Relaxed structures from a DFT study of a free-standing (001) film of 6 cation layers cut from polar orthorhombic (Pca21) ZrO2; polar axis c, with 1 × (O replaced by 2 F) on each face per 27 Å² cell, faces named by its polarization as cut

They can include metastable forms, forms that only their symmetry keeps from distorting, and reference structures, such as a clean host or a free molecule. Many lattices were held, and may come from another functional. Learned potentials proposed many of the starting structures, and made any amorphous part.

A film (4 F, 22 O and 12 Zr atoms), relaxed in r2SCAN+rVV10:
38
Lattice="5.0622 0 0 0 5.2732 0 0 0 29.5" pbc="T T F"
F 2.672 3.058 7.004
F 0.155 2.124 7.285
O 0.042 4.808 7.427
Zr 3.995 3.497 8.334
Zr 1.004 0.772 8.596
O 2.542 4.747 9.335
O 2.497 2.077 9.483
O 5.033 2.224 9.803
O 0.007 4.877 10.002
Zr 3.59 0.868 10.846
Zr 1.471 3.464 10.806
O 2.274 5.066 11.93
O 2.783 2.449 11.999
O 4.81 0.977 12.518
O 0.288 3.586 12.519
Zr 1.086 5.215 13.639
Zr 4.004 2.59 13.662
O 2.538 1.178 14.607
O 2.56 3.838 14.605
O 0.024 1.355 15.043
O 0.007 4.015 15.044
Zr 1.454 2.599 15.994
Zr 3.632 5.257 16.012
O 2.743 1.539 17.145
O 2.386 4.131 17.156
O 0.222 2.806 17.604
O 4.838 0.249 17.741
Zr 1.126 4.439 18.727
Zr 3.883 1.798 18.853
O 2.591 0.291 19.585
O 2.371 3.017 20.046
O 4.87 3.38 19.957
O 4.963 0.749 20.536
Zr 3.543 4.492 21.211
Zr 0.956 2.296 21.445
F 2.455 0.954 22.145
O 4.665 3.309 22.402
F 2.106 3.744 22.496

A film (4 F, 22 O and 12 Zr atoms), relaxed in r2SCAN+rVV10:
38
Lattice="5.0622 0 0 0 5.2732 0 0 0 29.7" pbc="T T F"
F 4.136 1.244 6.984
O 3.813 3.836 7.192
F 1.707 0.918 7.701
Zr 5.046 5.001 8.123
Zr 3.026 2.47 8.375
O 1.304 3.542 8.704
O 4.504 1.261 9.482
O 4.032 3.975 9.744
O 2.208 1.736 10.352
Zr 0.544 2.845 10.687
Zr 3.376 0.242 11.117
O 1.67 4.397 11.391
O 4.94 1.374 12.101
O 4.438 3.917 12.346
O 2.637 0.88 13.036
Zr 0.917 5.049 13.33
Zr 3.796 2.426 13.737
O 2.072 3.507 14.023
O 0.281 1.278 14.73
O 4.841 4.007 14.97
O 3.05 1.779 15.677
Zr 1.326 2.86 15.963
Zr 4.205 0.237 16.37
O 2.486 4.405 16.664
O 0.684 1.368 17.354
O 0.182 3.911 17.599
O 3.452 0.888 18.308
Zr 1.746 5.044 18.583
Zr 4.577 2.439 19.013
O 2.914 3.55 19.348
O 1.089 1.309 19.956
O 0.618 4.024 20.218
O 3.817 1.742 20.995
Zr 2.095 2.815 21.325
Zr 0.075 0.284 21.577
F 3.416 4.366 22.001
O 1.307 1.45 22.508
F 0.988 4.043 22.716
